Relaxed surfaces of Hf2Ta4Rh5Ir2Sb7 (P1)

Miller indices refer to the conventional cell with roughly a = 7.6 Å, b = 7.6 Å, c = 7.6 Å, alpha = 99.6°, beta = 99.5°, gamma = 99.7°. A slab's termination, or an adsorbate's site, needn't be the most stable one. Unless it was free, the lattice is the bulk crystal's, which may come from another functional.

A (100) slab (4 Hf, 4 Ir, 10 Rh, 14 Sb and 8 Ta atoms), relaxed in r2SCAN with the first 16 atoms held:
40
Lattice="7.5715 0 0 1.2662 7.4752 0 0 0 28.8312" pbc="T T F"
Rh 2.542 3.441 11.677
Sb 1.226 1.096 12.086
Ta 7.59 3.86 12.465
Rh 6.234 1.658 12.644
Sb 6.529 6.672 13.071
Ta 3.797 1.941 13.493
Rh 4.007 7.057 13.661
Sb 2.512 4.834 14.003
Rh 7.569 4.916 14.828
Sb 6.352 2.615 15.091
Hf 5.095 5.512 15.57
Ir 3.708 3.164 15.804
Sb 2.437 0.772 16.049
Ta 1.246 3.6 16.662
Rh 7.648 1.362 17.098
Sb 7.659 6.429 17.088
Sb 7.543 1.236 7.682
Rh 1.315 3.484 7.718
Hf 6.379 4.03 8.352
Ir 4.972 1.781 8.644
Sb 5.066 6.734 8.575
Ta 2.49 2.098 9.347
Rh 2.644 7.347 9.708
Sb 1.382 4.999 9.821
Hf 6.315 0.262 10.313
Ir 6.343 5.318 10.692
Sb 4.993 3.048 10.897
Ta 3.879 5.842 11.406
Hf 5.031 1.72 17.75
Ir 5.07 6.824 18.016
Sb 3.784 4.526 18.157
Ta 2.59 7.311 18.8
Rh 1.279 4.852 18.907
Sb 7.466 2.571 19.451
Ta 6.377 5.44 19.773
Rh 4.947 3.191 19.996
Sb 4.005 0.592 20.54
Ta 2.497 3.408 20.623
Rh 1.424 1.026 20.903
Sb 1.352 5.988 21.368

A (100) slab (8 Hf, 8 Ir, 20 Rh, 28 Sb and 16 Ta atoms), relaxed in r2SCAN with the first 32 atoms held:
80
Lattice="7.5817 0 0 -2.5291 14.9304 0 0 0 29.6566" pbc="T T F"
Sb 0.021 6.439 12.086
Sb -1.244 13.904 12.086
Ta 3.809 0.626 12.465
Ta 2.545 8.091 12.465
Rh 1.412 1.595 12.644
Rh 0.147 9.06 12.644
Sb 6.404 2.142 13.071
Sb 5.14 9.607 13.071
Ta 1.284 4.046 13.493
Ta 0.019 11.511 13.493
Rh 6.363 4.693 13.661
Rh 5.098 12.158 13.661
Sb 3.921 5.796 14.003
Sb 2.656 13.261 14.003
Rh 4.847 0.824 14.828
Rh 3.582 8.289 14.828
Sb 2.375 1.639 15.091
Sb 1.11 9.104 15.091
Hf 5.021 3.362 15.57
Hf 3.757 10.827 15.57
Ir 2.474 4.338 15.804
Ir 1.21 11.803 15.804
Sb -0.096 5.191 16.049
Sb -1.361 12.656 16.049
Ta 2.493 6.838 16.662
Ta 1.228 14.303 16.662
Rh 1.355 0.152 17.098
Sb 6.353 0.987 17.088
Rh 0.091 7.617 17.098
Sb 5.089 8.453 17.088
Hf 1.256 2.776 17.697
Hf -0.008 10.242 17.697
Sb 1.197 0.265 7.689
Rh 1.108 14.225 7.729
Sb 0.169 7.608 7.792
Hf 3.754 1.86 8.366
Hf 2.529 9.229 8.409
Sb 6.213 3.595 8.573
Sb 4.958 11.042 8.58
Ir 1.316 2.924 8.662
Ir 0.086 10.339 8.659
Ta 1.238 5.432 9.35
Ta -0.043 12.825 9.348
Rh 6.41 6.062 9.748
Sb 3.827 6.908 9.737
Rh 5.159 13.547 9.712
Sb 2.631 14.404 9.82
Hf 0.047 1.293 10.312
Hf -1.223 8.737 10.314
Ir 5.033 2.1 10.695
Ir 3.772 9.563 10.7
Sb 2.572 3.068 10.904
Sb 1.316 10.52 10.91
Ta 5.132 4.625 11.411
Ta 3.884 12.081 11.408
Rh 2.544 5.552 11.7
Rh 1.291 13.007 11.698
Ir 6.303 3.599 18.002
Ir 5.058 11.101 18.013
Sb 2.559 11.964 18.149
Sb 3.819 4.469 18.154
Ta 6.361 6.118 18.793
Ta 5.104 13.61 18.803
Rh 3.735 6.974 18.931
Rh 2.469 14.485 18.91
Sb 2.521 0.54 19.431
Sb 1.221 7.975 19.458
Ta 3.778 9.537 19.702
Ta 5.157 2.091 19.779
Rh 2.697 3.104 19.984
Rh 1.369 10.608 19.962
Sb -0.003 3.582 20.52
Sb -1.226 11.158 20.511
Ta 2.498 5.536 20.632
Ta 1.254 13.065 20.626
Rh -0.039 6.189 20.899
Rh -1.287 13.756 20.919
Sb 4.897 6.945 21.433
Sb 3.605 14.618 21.374
Rh 4.732 9.559 21.772

A (010) slab (4 Hf, 4 Ir, 10 Rh, 14 Sb and 8 Ta atoms), relaxed in r2SCAN with the first 15 atoms held:
40
Lattice="7.5817 0 0 1.2455 7.4821 0 0 0 28.8029" pbc="T T F"
Sb 1.177 1.021 12.05
Hf 7.571 3.845 12.362
Rh 6.17 1.55 12.499
Sb 6.452 6.626 12.95
Ta 3.772 1.921 13.413
Rh 3.98 7.048 13.696
Sb 2.474 4.801 13.991
Rh 7.472 4.96 14.812
Sb 6.297 2.625 14.954
Ta 5.07 5.545 15.487
Rh 3.765 3.208 15.759
Sb 2.396 0.877 15.971
Ta 1.207 3.63 16.594
Rh 7.536 1.435 16.982
Sb 7.659 6.478 16.976
Sb 7.449 1.285 7.627
Rh 1.153 3.543 7.643
Ta 6.342 4.055 8.325
Sb 5.02 6.808 8.514
Rh 4.98 1.823 8.609
Ta 2.44 2.133 9.276
Rh 2.496 7.424 9.585
Sb 1.364 5.028 9.717
Ta 6.284 0.258 10.231
Ir 6.36 5.373 10.47
Sb 5.001 3.062 10.815
Hf 3.82 5.847 11.333
Ir 2.521 3.374 11.606
Ta 5.026 1.735 17.617
Ir 5.105 6.903 17.779
Sb 3.819 4.576 18.052
Hf 2.553 7.348 18.742
Ir 1.271 4.833 18.823
Sb 7.421 2.553 19.358
Hf 6.364 5.451 19.724
Rh 4.895 3.085 19.82
Sb 3.936 0.622 20.378
Ta 2.464 3.435 20.554
Rh 1.392 1.137 20.916
Sb 1.4 5.99 21.36

A (310) slab (10 Hf, 10 Ir, 25 Rh, 35 Sb and 20 Ta atoms), relaxed in r2SCAN with the first 20 atoms held:
100
Lattice="7.5817 0 0 -2.5481 25.0028 0 0 0 24.058" pbc="T T F"
Sb 6.414 1.736 11.89
Ir 3.843 2.624 11.906
Sb 1.132 8.895 11.944
Rh 6.272 10.05 11.94
Rh 3.641 13.31 11.876
Sb 1.249 19.613 11.924
Sb -1.32 23.316 11.927
Hf 1.296 3.625 11.968
Sb 3.942 5.413 12.015
Rh 1.47 6.27 12.003
Ta 3.769 10.718 11.97
Ta 1.243 14.289 11.989
Rh 1.236 16.965 11.986
Ta -1.322 17.9 12.017
Ir -1.254 20.52 12.041
Hf 3.777 21.427 11.985
Ta 1.276 24.985 11.993
Sb 6.23 12.662 12.124
Sb 3.767 15.979 12.112
Rh 3.678 24.112 12.182
Sb 3.767 5.396 7.29
Sb 6.373 1.938 7.411
Sb -1.198 12.52 7.372
Sb 1.473 19.868 7.375
Sb -1.086 23.51 7.385
Sb 1.323 8.999 7.46
Hf 6.25 7.131 7.625
Sb 3.791 15.983 7.558
Rh 3.678 2.666 7.743
Ir 3.717 13.203 7.723
Hf 1.249 14.26 7.671
Rh -1.306 20.837 7.658
Ta 3.899 0.025 7.786
Ta 1.168 3.66 7.756
Ir 1.183 6.208 7.812
Rh 6.222 9.824 7.828
Ta 3.785 10.628 7.75
Rh 1.412 17.063 7.813
Ta 3.874 21.618 7.773
Rh 3.772 24.154 7.786
Rh 4.879 6.164 9.645
Ta 4.966 3.559 9.705
Hf 5.015 14.256 9.749
Sb 5.178 19.567 9.68
Hf 0.009 21.497 9.701
Sb 2.334 1.731 9.785
Rh -0.059 2.922 9.76
Ta 2.487 7.124 9.767
Rh 2.539 9.821 9.823
Ta -0.068 10.741 9.791
Sb 2.454 12.426 9.813
Ir 0.014 13.385 9.842
Sb -0.08 16.153 9.764
Ta 2.549 17.873 9.776
Ir 2.648 20.549 9.758
Rh 0.222 24.155 9.819
Sb 5.057 8.797 9.945
Rh 4.939 16.952 9.925
Sb 2.666 23.297 9.889
Sb -0.161 5.534 9.997
Sb -0.074 5.473 14.014
Sb 5.131 8.84 14.016
Sb 2.525 1.801 14.106
Ir 2.615 9.771 14.1
Sb 2.651 12.495 14.139
Sb -0.21 15.976 14.104
Rh 5 17.196 14.129
Rh 2.36 20.437 14.133
Rh 0.048 24.17 14.139
Ta 7.534 0.049 14.247
Ir 0.041 2.7 14.218
Hf 5.051 3.565 14.222
Ta 2.544 7.143 14.219
Hf 0.038 10.714 14.221
Rh 0.217 13.402 14.165
Ta 2.465 17.832 14.198
Ta -0.033 21.465 14.192
Rh 4.995 6.249 14.341
Sb 4.94 19.79 14.287
Sb 2.556 23.091 14.33
Ir 1.217 16.82 16.141
Ta 3.827 0.116 16.164
Ta 1.223 3.657 16.225
Rh 1.177 6.201 16.179
Ir 6.333 9.68 16.22
Rh 3.739 13.377 16.222
Ta 1.356 14.199 16.244
Rh -1.1 20.663 16.198
Rh 3.765 24.429 16.248
Rh 3.669 2.674 16.251
Ta 6.309 7.127 16.273
Hf 3.866 10.721 16.291
Hf -1.286 17.82 16.278
Sb 1.24 19.532 16.413
Sb -1.105 12.538 16.548
Sb 3.852 16.093 16.518
Sb -1.114 23.449 16.501
Sb 3.812 5.439 16.625
Sb 1.413 8.942 16.565
Sb 6.387 2.049 16.68

A (1-32) slab (10 Hf, 10 Ir, 25 Rh, 35 Sb and 20 Ta atoms), relaxed in r2SCAN with the first 20 atoms held:
100
Lattice="10.7192 0 0 3.5773 17.6802 0 0 0 24.0691" pbc="T T F"
Sb 1.935 5.116 11.909
Rh 11.654 17.58 11.877
Sb 5.347 7.529 11.983
Sb 8.849 10.187 12.041
Ta 10.758 15.19 12.027
Rh 8.178 15.336 12.029
Ta 3.59 2.541 12.079
Ir 0.963 2.557 12.114
Ta 7.181 5.05 12.119
Rh 8.052 7.596 12.078
Ta 10.72 7.584 12.076
Hf 3.593 10.11 12.09
Sb 12.466 12.616 12.112
Rh 4.304 12.706 12.075
Sb 5.497 15.05 12.13
Hf 3.615 17.63 12.062
Sb 5.444 0.132 12.156
Sb 8.902 2.437 12.182
Rh 4.606 4.92 12.192
Ir 11.574 10.055 12.162
Sb 1.665 5.34 7.429
Sb 8.969 10.218 7.355
Sb 5.142 0.128 7.494
Sb 5.309 7.714 7.482
Sb 12.548 12.693 7.526
Sb 8.827 2.697 7.563
Sb 5.41 15.013 7.706
Rh 7.784 0.112 7.847
Rh 1.065 2.737 7.769
Hf 7.03 5.074 7.777
Ir 8.097 7.626 7.842
Ta 10.72 7.613 7.849
Rh 11.765 10.009 7.803
Ta 7.205 12.582 7.794
Hf 10.667 15.179 7.784
Ta 3.53 2.691 7.853
Rh 4.37 5.022 7.88
Ta 3.69 10.105 7.863
Rh 4.568 12.484 7.891
Ir 8.056 15.064 7.936
Rh 8.11 11.268 9.69
Sb 12.669 16.491 9.701
Sb 1.708 1.184 9.797
Ta 7.118 1.262 9.831
Hf 10.742 3.787 9.832
Ta 7.192 8.842 9.825
Hf 10.801 11.288 9.802
Rh 4.411 1.327 9.889
Sb 5.292 3.86 9.936
Sb 8.888 6.284 9.938
Rh 11.437 6.42 9.899
Sb 1.942 8.727 9.923
Rh 4.595 9.016 9.862
Ta 3.584 13.884 9.863
Ir 11.651 13.939 9.925
Ta 7.206 16.452 9.887
Ir 7.959 3.795 9.983
Rh 4.609 16.279 9.953
Sb 5.519 11.462 10.08
Sb 8.919 13.769 10.052
Rh 11.673 6.206 14.117
Sb 5.519 11.484 14.113
Sb 8.911 13.814 14.109
Sb 12.434 16.492 14.146
Sb 1.784 1.197 14.234
Rh 8.176 3.997 14.227
Rh 11.6 13.955 14.249
Rh 4.326 1.346 14.276
Sb 5.565 3.636 14.282
Ta 10.772 3.803 14.256
Hf 3.665 6.274 14.313
Ta 7.149 8.847 14.307
Ir 4.508 8.934 14.3
Ta 10.757 11.36 14.33
Ta 3.561 13.902 14.309
Ir 4.395 16.381 14.318
Hf 7.194 16.407 14.328
Sb 9.057 6.464 14.354
Sb 12.451 8.735 14.374
Rh 8.151 11.276 14.361
Ta 3.617 10.235 16.242
Rh 0.949 2.381 16.299
Ta 3.613 2.472 16.342
Ir 4.546 4.928 16.345
Rh 7.854 7.754 16.309
Rh 11.771 10.363 16.298
Rh 4.481 12.64 16.257
Ir 8.203 15.163 16.324
Ta 10.752 15.262 16.287
Rh 11.678 17.622 16.257
Ta 14.217 17.668 16.337
Sb 1.828 4.919 16.422
Hf 7.193 5.114 16.397
Hf 7.225 12.66 16.385
Sb 8.942 2.582 16.559
Sb 5.357 0.16 16.687
Sb 5.207 7.709 16.715
Sb 8.981 10.275 16.695
Sb 12.466 12.917 16.693
Sb 5.323 15.274 16.705

A (001) slab (4 Hf, 4 Ir, 10 Rh, 14 Sb and 8 Ta atoms), relaxed in r2SCAN with the first 16 atoms held:
40
Lattice="7.5715 0 0 -1.2799 7.4763 0 0 0 28.961" pbc="T T F"
Ir 3.708 1.851 11.74
Sb 6.352 1.044 12.137
Ta 2.517 6.82 12.481
Rh 4.955 5.931 12.591
Sb -0.054 5.274 13.032
Hf 5.044 3.417 13.548
Rh 0.077 2.763 13.763
Sb 2.437 1.617 14.134
Rh 1.461 6.517 14.827
Sb 3.983 5.863 15.088
Ta 1.313 4.087 15.607
Ir 3.779 3.26 15.936
Sb 6.393 2.276 16.122
Hf 3.829 0.607 16.72
Sb -0.034 6.412 17.074
Rh 5.023 7.238 17.157
Rh 3.866 0.37 7.663
Sb 5.12 7.213 7.701
Ta 2.562 5.539 8.46
Sb 0.085 3.866 8.68
Ir 4.974 4.735 8.742
Hf 5.075 2.068 9.33
Sb 2.443 0.433 9.817
Rh -0.037 1.278 9.754
Ta 6.296 6.198 10.365
Rh 1.288 5.344 10.683
Sb 3.74 4.388 10.969
Ta 1.218 2.788 11.461
Ta 5.035 4.702 17.768
Rh -0.026 3.874 17.973
Sb 2.44 2.981 18.24
Ta -0.023 1.297 18.823
Ir 2.492 0.395 19.002
Sb 3.796 6.987 19.476
Ta 1.152 5.392 19.798
Rh 3.641 4.43 19.946
Sb 6.298 3.8 20.45
Hf 3.767 1.895 20.786
Rh 6.455 1.189 20.942
Sb 1.393 0.113 21.485

A (01-1) slab (4 Hf, 4 Ir, 10 Rh, 14 Sb and 8 Ta atoms), relaxed in r2SCAN with the first 17 atoms held:
40
Lattice="7.585 0 0 2.5226 9.4484 0 0 0 25.8602" pbc="T T F"
Ta 7.594 8.092 10.832
Ir 3.853 0.972 10.86
Sb 2.46 3.38 10.963
Rh 7.455 2.928 11.506
Hf 1.23 0.616 11.664
Sb 6.485 5.395 11.693
Ta 5.084 2.674 12.429
Rh 3.988 5.014 12.384
Sb 2.512 7.265 12.573
Rh 7.566 7.262 13.288
Sb 3.771 0.033 13.353
Sb 7.604 2.127 14.081
Hf 5.072 6.732 14.153
Ir 3.754 9.132 14.238
Sb 3.72 4.018 14.896
Rh 5.08 1.678 14.964
Ta 8.853 8.769 14.965
Sb 4.969 4.774 7.515
Rh 6.275 2.525 7.645
Hf 3.77 2.04 8.437
Sb 8.798 6.67 8.391
Ir 2.492 4.348 8.55
Sb 5.038 8.796 9.032
Ta 7.52 4.033 9.177
Rh 6.29 6.379 9.264
Sb 6.394 1.197 9.865
Ta 3.833 6.055 10.002
Rh 2.525 8.284 10.094
Sb 7.681 5.893 15.583
Ta 2.55 1.318 15.844
Rh 1.271 3.567 15.887
Ta 6.368 3.309 16.657
Ir 5.164 5.62 16.683
Sb 3.703 8.024 16.758
Rh 8.705 7.637 17.242
Hf 2.536 5.237 17.446
Sb 5.229 0.739 17.561
Rh 2.652 0.297 18.039
Ta 6.364 7.405 17.978
Sb 1.166 2.656 18.362

A (-321) slab (10 Hf, 10 Ir, 25 Rh, 35 Sb and 20 Ta atoms), relaxed in r2SCAN with the first 20 atoms held:
100
Lattice="10.7192 0 0 3.6247 17.6768 0 0 0 24.0961" pbc="T T F"
Rh 8.188 11.218 11.898
Sb 12.618 16.403 11.878
Sb 1.684 1.177 11.977
Ir 4.41 1.346 12.031
Hf 7.148 1.257 12.019
Ir 8.1 3.791 11.986
Ta 10.727 3.769 12.017
Sb 8.889 6.337 12.025
Rh 11.446 6.259 11.966
Ta 7.186 8.862 12.012
Ta 10.768 11.289 12.026
Ta 3.593 13.871 12.026
Rh 11.644 13.867 12.015
Sb 5.32 3.909 12.056
Sb 1.94 8.647 12.06
Rh 4.611 8.99 12.089
Sb 5.507 11.448 12.096
Sb 8.939 13.818 12.12
Hf 7.212 16.413 12.083
Rh 4.532 16.277 12.218
Sb 5.372 3.763 7.339
Sb 5.146 11.529 7.376
Sb 12.535 16.685 7.379
Sb 1.793 1.3 7.507
Sb 8.876 6.402 7.504
Sb 8.81 14.004 7.464
Hf 3.656 6.248 7.645
Hf 10.835 3.777 7.749
Sb 1.897 8.768 7.734
Rh 7.776 11.248 7.694
Rh 4.534 1.161 7.776
Ta 7.159 1.254 7.803
Rh 8.08 3.711 7.829
Ir 4.606 8.77 7.829
Ta 7.099 8.836 7.801
Ta 3.543 14.044 7.821
Rh 11.665 14.181 7.793
Rh 4.55 16.344 7.823
Ta 7.113 16.387 7.824
Ir 11.654 6.278 7.869
Rh 4.629 4.885 9.679
Sb 9.064 10.122 9.675
Sb 12.36 12.543 9.744
Hf 7.141 12.571 9.733
Sb 9.104 2.358 9.85
Ta 3.617 2.499 9.769
Ta 7.218 4.965 9.773
Ta 10.715 7.559 9.827
Ir 4.38 12.759 9.832
Ta 10.76 15.142 9.807
Ir 8.078 15.188 9.836
Rh 11.508 17.663 9.789
Rh 1.019 2.681 9.896
Rh 8.013 7.589 9.853
Hf 3.642 10.14 9.856
Sb 5.357 15.248 9.945
Sb 8.964 17.666 9.894
Sb 1.989 5.096 9.977
Sb 5.319 7.431 10.015
Rh 11.669 9.978 9.99
Sb 1.865 5.06 14.047
Sb 5.29 7.457 14.087
Rh 11.773 17.535 14.128
Ta 3.528 2.482 14.25
Rh 0.844 2.552 14.196
Ir 7.983 7.691 14.213
Ir 11.657 10.107 14.168
Sb 8.942 10.202 14.159
Rh 4.328 12.567 14.184
Sb 12.508 12.6 14.175
Sb 5.549 14.9 14.233
Ta 10.763 15.168 14.223
Ta 3.66 17.618 14.246
Sb 5.492 0.13 14.321
Sb 8.852 2.42 14.299
Rh 4.461 4.944 14.345
Hf 7.197 5.037 14.317
Hf 10.727 7.56 14.278
Ta 3.609 10.055 14.262
Rh 8.177 15.339 14.272
Ta 10.709 3.858 16.188
Ta 3.607 6.266 16.236
Rh 4.533 8.727 16.24
Ta 7.146 8.938 16.249
Rh 8.01 11.297 16.214
Ir 11.578 13.868 16.224
Ir 4.621 16.369 16.22
Rh 4.19 1.317 16.27
Rh 8.244 3.991 16.341
Rh 11.712 6.208 16.256
Ta 7.175 16.46 16.263
Hf 10.633 11.357 16.388
Hf 3.608 13.805 16.375
Sb 12.639 16.343 16.393
Sb 1.562 1.396 16.63
Sb 12.492 8.889 16.591
Sb 5.291 11.353 16.595
Sb 8.837 13.988 16.621
Sb 5.288 3.906 16.652
Sb 8.905 6.573 16.67

A (10-1) slab (4 Hf, 4 Ir, 10 Rh, 14 Sb and 8 Ta atoms), relaxed in r2SCAN with the first 17 atoms held:
40
Lattice="7.5715 0 0 -2.5462 9.4682 0 0 0 25.8793" pbc="T T F"
Ta 6.324 0.671 10.906
Ir 2.513 7.836 10.898
Sb 1.171 5.401 11.028
Rh 1.276 0.328 11.73
Ta 2.531 2.682 11.74
Sb 5.127 7.357 11.777
Rh 4.968 2.204 12.497
Sb 1.206 9.423 12.594
Sb -0.04 2.129 13.286
Hf 2.563 6.762 13.447
Rh 1.475 4.306 13.461
Sb 3.997 4.093 14.132
Ta -1.286 8.818 14.236
Rh 5.036 6.565 14.378
Hf 5.058 1.352 15.05
Sb -0.02 5.979 14.965
Ir 1.175 8.43 15.117
Sb -0.904 6.558 7.402
Hf 3.833 2.077 7.818
Rh 0.129 9.074 7.829
Sb 2.728 8.777 8.273
Rh 6.27 1.848 8.648
Ta 0.031 4.153 8.585
Sb 1.219 1.319 9.162
Hf 3.781 6.131 9.164
Ir 2.496 3.733 9.326
Rh -1.217 5.867 9.948
Ta 0.039 8.14 10.035
Sb 5.099 3.548 10.247
Rh 0.132 1.09 15.769
Ta 1.347 3.356 15.876
Sb 3.839 8.255 15.969
Ir 3.765 3.121 16.637
Ta 4.992 5.443 16.71
Sb 2.562 0.623 16.942
Sb 6.358 2.83 17.431
Rh -0.005 5.198 17.378
Ta 1.267 7.389 17.407
Rh 3.657 6.993 18.206
Sb 2.436 4.705 18.392

A (21-3) slab (10 Hf, 10 Ir, 25 Rh, 35 Sb and 20 Ta atoms), relaxed in r2SCAN with the first 20 atoms held:
100
Lattice="10.7192 0 0 -3.5172 17.6986 0 0 0 24.0984" pbc="T T F"
Sb 1.94 2.396 11.914
Rh -2.499 15.201 11.873
Rh 0.945 4.815 12.041
Sb 9.031 5.172 11.979
Rh 7.896 7.603 11.986
Sb 1.802 9.989 12.049
Rh 4.507 10.105 12.039
Ta 7.176 10.097 12.047
Ta 3.628 12.632 12.042
Ir 1.001 12.671 12.046
Ta 0.082 15.126 11.998
Sb 1.754 17.69 11.964
Ir 7.997 0.03 12.138
Ta 7.186 2.545 12.076
Hf 3.625 4.999 12.09
Sb 5.339 7.59 12.083
Hf -3.501 17.695 12.055
Rh 4.611 2.543 12.226
Sb -1.78 12.669 12.183
Sb 5.539 15.145 12.171
Sb 1.728 2.424 7.427
Sb 5.382 7.353 7.42
Sb 1.671 9.882 7.367
Sb 8.826 4.879 7.461
Sb -1.923 12.548 7.47
Sb 1.789 17.5 7.485
Rh 0.742 12.654 7.715
Sb 5.533 15.285 7.725
Ta -0.002 0.079 7.776
Ir 8.078 0.148 7.812
Ta 7.054 2.488 7.79
Hf 3.575 4.917 7.75
Ta 0.047 7.522 7.837
Rh 4.451 9.86 7.831
Hf 7.169 9.981 7.832
Ta 0.065 15.089 7.818
Rh -2.515 15.252 7.83
Rh 4.573 2.445 7.868
Ir 0.875 5.065 7.869
Rh 8.145 7.518 7.884
Rh 1.019 8.842 9.729
Sb 2.034 13.745 9.723
Rh 0.731 1.29 9.795
Ta -0.005 3.789 9.832
Ta 7.145 6.299 9.819
Ta 3.616 8.807 9.802
Hf 0.039 11.404 9.789
Sb 5.298 11.397 9.794
Ta 7.286 13.916 9.831
Sb -1.607 16.62 9.832
Sb 8.909 1.308 9.948
Sb 5.323 3.692 9.942
Rh 7.998 3.763 9.883
Ir 4.515 6.308 9.861
Ir 8.015 11.351 9.933
Rh 0.972 16.154 9.857
Hf 3.645 16.401 9.864
Sb 1.771 6.333 10.018
Sb -1.635 8.794 9.986
Rh 4.679 13.935 9.99
Sb 1.728 6.376 14.041
Sb -1.563 8.746 14.019
Rh 8.194 3.82 14.107
Sb -1.758 16.354 14.125
Ta 0.084 3.727 14.228
Rh 8.104 11.132 14.205
Sb 5.476 11.475 14.2
Sb 1.83 13.924 14.233
Rh 4.364 13.884 14.198
Rh 0.9 16.371 14.185
Ir 0.926 1.254 14.257
Ta 3.565 1.274 14.301
Ir 4.428 6.322 14.312
Hf 7.178 6.33 14.27
Ta 3.655 8.873 14.316
Hf 0.078 11.37 14.313
Ta 3.619 16.413 14.264
Sb 8.875 1.298 14.379
Sb 5.532 3.73 14.385
Rh 1.068 8.875 14.398
Rh 1.044 5.134 16.213
Rh -2.555 15.066 16.157
Rh 4.226 2.51 16.276
Ta 3.544 5.025 16.28
Ta 0.114 7.614 16.309
Ir 8.208 7.714 16.263
Rh 4.609 10.057 16.256
Ta 7.267 10.054 16.257
Ta -0.08 15.123 16.258
Rh 4.408 17.431 16.264
Hf 7.188 17.481 16.317
Sb 9.1 5.144 16.361
Hf 3.607 12.614 16.369
Ir 0.901 12.722 16.352
Sb 5.398 14.946 16.626
Sb 1.602 17.509 16.569
Sb 1.603 2.439 16.688
Sb 5.402 7.449 16.675
Sb 1.817 10.023 16.721
Sb -1.858 12.426 16.671

A (031) slab (10 Hf, 10 Ir, 25 Rh, 35 Sb and 20 Ta atoms), relaxed in r2SCAN with the first 20 atoms held:
100
Lattice="7.585 0 0 -2.4573 25.0232 0 0 0 24.0831" pbc="T T F"
Rh 3.798 13.299 11.871
Sb 6.326 1.677 11.95
Rh 3.803 2.664 12.03
Ta 1.283 3.608 12.033
Sb 3.962 5.38 12.018
Ta 3.826 10.712 12.035
Hf 1.304 14.3 12.033
Sb 1.281 19.669 11.978
Ir -1.259 20.62 11.965
Ta 3.84 21.431 12.025
Sb -1.275 23.34 11.974
Rh 1.465 6.163 12.108
Sb 1.197 8.866 12.076
Rh 6.319 10.02 12.12
Sb 6.33 12.636 12.14
Ir 1.363 17.007 12.056
Hf -1.26 17.885 12.08
Ta 1.349 24.965 12.071
Sb 3.894 15.956 12.212
Rh 3.72 24.014 12.187
Sb 3.855 5.472 7.355
Sb 1.358 9.065 7.441
Sb -1.205 12.528 7.445
Sb -0.97 23.424 7.418
Sb 6.462 1.841 7.504
Sb 3.824 15.934 7.594
Sb 1.544 19.82 7.562
Hf 1.239 3.649 7.773
Ir 1.14 6.321 7.773
Ta 6.285 7.147 7.763
Rh 6.22 9.754 7.805
Ta 3.809 10.638 7.808
Rh 3.725 13.243 7.82
Ta 1.29 14.272 7.781
Rh -1.155 20.77 7.815
Hf 1.525 25.017 7.779
Ir 3.811 2.716 7.859
Rh 1.454 16.952 7.856
Ta 3.999 21.59 7.87
Rh 4.002 24.034 7.944
Rh 5.044 6.169 9.677
Sb 5.175 19.507 9.737
Ta 5.037 3.54 9.812
Hf 2.532 7.114 9.797
Hf -0.028 10.717 9.83
Ir 0.007 13.476 9.788
Ta 5.067 14.243 9.797
Sb -0.06 16.193 9.805
Ta 2.587 17.833 9.844
Ta 0.052 21.494 9.79
Sb 2.397 1.686 9.887
Rh -0.005 2.872 9.92
Ir 2.637 9.847 9.888
Sb 2.481 12.47 9.869
Rh 4.948 16.841 9.929
Rh 2.686 20.573 9.902
Sb 2.683 23.25 9.94
Rh 0.238 24.061 9.904
Sb -0.054 5.469 10.015
Sb 5.151 8.797 10.033
Sb -0.124 5.514 14.094
Sb 5.111 8.8 14.097
Sb 2.702 12.525 14.142
Rh 2.512 20.401 14.14
Sb 2.47 1.847 14.167
Ir -0.045 2.798 14.155
Rh 2.623 9.849 14.196
Sb -0.117 15.936 14.209
Ir 0.173 24.207 14.203
Hf 7.508 0.029 14.336
Ta 5.039 3.567 14.264
Ta 2.537 7.141 14.275
Ta 0.062 10.726 14.261
Rh 0.24 13.317 14.286
Rh 5.081 17.152 14.297
Ta 2.533 17.806 14.27
Sb 5.035 19.758 14.273
Hf 0.022 21.471 14.273
Rh 4.932 6.164 14.388
Sb 2.673 23.045 14.405
Ta 3.844 0.087 16.226
Rh 3.775 2.685 16.237
Ir 1.229 6.351 16.225
Ir 6.281 9.898 16.213
Ta 3.867 10.766 16.25
Rh 1.215 16.818 16.244
Hf 1.234 3.711 16.303
Rh 3.803 13.303 16.275
Ta 1.394 14.19 16.303
Ta -1.229 17.804 16.281
Rh -1.121 20.432 16.325
Hf 6.285 7.218 16.425
Sb 1.303 19.513 16.427
Rh 3.761 24.378 16.383
Sb 1.407 9.113 16.596
Sb -1.091 12.604 16.649
Sb 3.901 16.087 16.586
Sb -0.998 23.374 16.601
Sb 6.407 2.016 16.683
Sb 3.825 5.433 16.743

A (1-10) slab (4 Hf, 4 Ir, 10 Rh, 14 Sb and 8 Ta atoms), relaxed in r2SCAN with the first 14 atoms held:
40
Lattice="7.5817 0 0 2.5101 9.4435 0 0 0 26.596" pbc="T T F"
Ta 5.07 2.704 11.628
Rh 3.98 5.042 11.659
Sb 2.423 7.238 11.744
Rh 7.416 7.224 12.438
Sb 3.778 0.077 12.469
Sb 7.659 2.141 13.293
Ta 5.018 6.752 13.303
Ir 3.785 9.072 13.266
Ir 5.088 1.793 14.11
Sb 3.642 4.11 14.114
Hf 8.816 8.783 14.127
Sb 7.542 6.003 14.824
Hf 2.542 1.359 15.014
Rh 1.2 3.68 15.186
Sb 8.899 6.576 7.64
Hf 7.732 4.024 8.481
Sb 5.021 8.66 8.455
Ir 6.376 6.342 8.566
Sb 6.296 1.373 8.965
Hf 3.772 5.932 9.18
Rh 2.503 8.408 9.342
Sb 2.533 3.335 10.037
Ta 7.583 8.134 9.967
Rh 3.813 0.947 10.071
Ta 1.227 0.642 10.807
Rh 7.495 2.881 10.802
Sb 6.462 5.308 10.951
Ta 6.354 3.442 15.757
Rh 5.001 5.768 15.802
Sb 3.66 8.173 15.935
Rh 8.643 7.664 16.499
Ta 2.388 5.542 16.617
Sb 5.242 0.643 16.813
Ta 3.777 3.176 17.108
Ta 6.225 7.511 17.195
Rh 2.668 0.467 17.3
Sb 1.073 2.655 17.799
Rh 6.049 2.809 18.068
Sb 5.369 5.337 18.713
Ir 2.802 4.587 18.765
